Relaxed point defects in VFeMn2N4 (P4/mmm)

Each is one defect in a periodic cell, named by the atoms that it adds and removes. Nearby atoms may have rearranged, and its site needn't be the most stable one. Unless it was free, the lattice is the bulk crystal's, which may come from another functional.

One N vacancy (Fe11Mn22N43V11, net moment 20.9 μB), relaxed in r2SCAN:
87
Lattice="0 8.3194 4.2444 -4.1046 0 8.4887 8.2093 -4.1597 4.2444" pbc="T T T"
N 0.023 0.022 2.121
Mn 2.053 -0.028 2.117
Mn -0.017 2.083 2.117
N 4.086 -2.078 4.247
V -0.04 0.008 4.233
V 4.105 -0.011 4.237
N 2.042 0.061 4.181
N 0.075 2.084 4.178
Fe 2.054 2.078 4.202
N 4.033 2.08 4.192
N 2.045 4.094 4.178
V -0.038 4.165 4.235
N 0 6.237 4.246
Fe 6.178 -2.081 4.254
Mn 2.05 0.015 6.34
Mn 6.154 0.009 6.349
N -2.046 2.075 6.323
N 6.148 2.087 6.349
Mn 2.05 4.129 6.336
N 2.048 -2.072 6.357
Mn 4.083 -2.075 6.364
N 6.148 -2.076 6.363
Mn -2.05 0.031 6.397
N -0.004 0.016 6.366
N 4.1 0.005 6.358
Mn 0 2.08 6.367
N 2.046 2.085 6.41
Mn 4.089 2.081 6.373
Mn -2.05 4.145 6.393
N 0.004 4.144 6.368
N 4.1 4.149 6.36
Mn 0.016 6.227 6.372
N 2.054 6.184 6.355
Mn 4.093 6.228 6.375
N 6.155 -4.138 8.467
Fe 2.032 -2.082 8.487
N 4.076 -2.078 8.471
Fe 6.175 -2.065 8.451
V 0.038 -0.006 8.498
N 2.065 -0.002 8.507
V 4.105 0 8.489
N 6.145 0.002 8.47
Fe -2.054 2.081 8.531
Fe 2.035 2.065 8.527
N 4.134 2.078 8.506
Fe 6.177 2.082 8.49
N 2.055 4.138 8.51
V 0.04 4.151 8.501
V 4.07 4.155 8.494
N 6.141 4.157 8.499
V 8.192 4.152 8.496
Fe -2.045 6.23 8.496
N 0 6.24 8.489
Fe 2.045 6.249 8.481
N -2.045 0.065 8.555
N -0.075 2.075 8.555
N -2.042 4.099 8.552
N 2.061 -2.087 10.628
Mn 4.12 -2.081 10.605
N -0.021 0.019 10.611
Mn 2.055 -0.009 10.629
N 4.109 -0.005 10.619
Mn 0.017 2.077 10.617
N 2.062 2.076 10.615
Mn 4.126 2.075 10.613
N 6.161 2.072 10.62
N -4.084 4.141 10.611
N -0.023 4.138 10.612
Mn -2.053 4.188 10.616
Mn 2.051 4.165 10.621
N 4.105 4.16 10.611
Mn 6.159 4.155 10.601
N -2.054 6.295 10.623
Mn -0.016 6.252 10.605
N 2.052 0 12.733
V 4.105 0.011 12.74
Fe 2.032 2.081 12.723
N 4.124 2.078 12.73
V 0.018 4.168 12.726
N 2.068 4.162 12.723
V 4.139 4.164 12.727
Fe -2.052 6.24 12.733
N 0 6.242 12.732
N 4.176 -2.08 12.785
Mn 4.116 2.091 14.847
Mn 2.052 4.16 14.855
N 4.11 4.17 14.862
